Relaxed point defects in ErNdNi (Cmcm)

Each is one defect in a periodic cell, named by the atoms that it adds and removes. Nearby atoms may have rearranged, and its site needn't be the most stable one. Unless it was free, the lattice is the bulk crystal's, which may come from another functional.

One interstitial H atom (Er4HNd4Ni4), relaxed in r2SCAN with the lattice free:
13
Lattice="-3.7047 0.0004 -4.2328 -3.7047 0.0009 4.2328 -1.8541 9.6366 -0.0005" pbc="T T T"
Er -3.71 1.265 -3.176
Ni -5.57 0.745 -1.069
Nd -5.574 3.619 -1.11
Er -5.572 8.314 -1.111
Ni -1.866 0.744 -1.05
Nd -1.869 3.618 -1.009
Er -3.731 1.258 1.057
H -1.869 4.654 1.057
Nd -7.411 5.958 1.057
Nd -3.74 5.951 1.057
Ni -7.361 8.838 1.057
Ni -3.785 8.84 1.057
Er -5.572 8.314 3.225
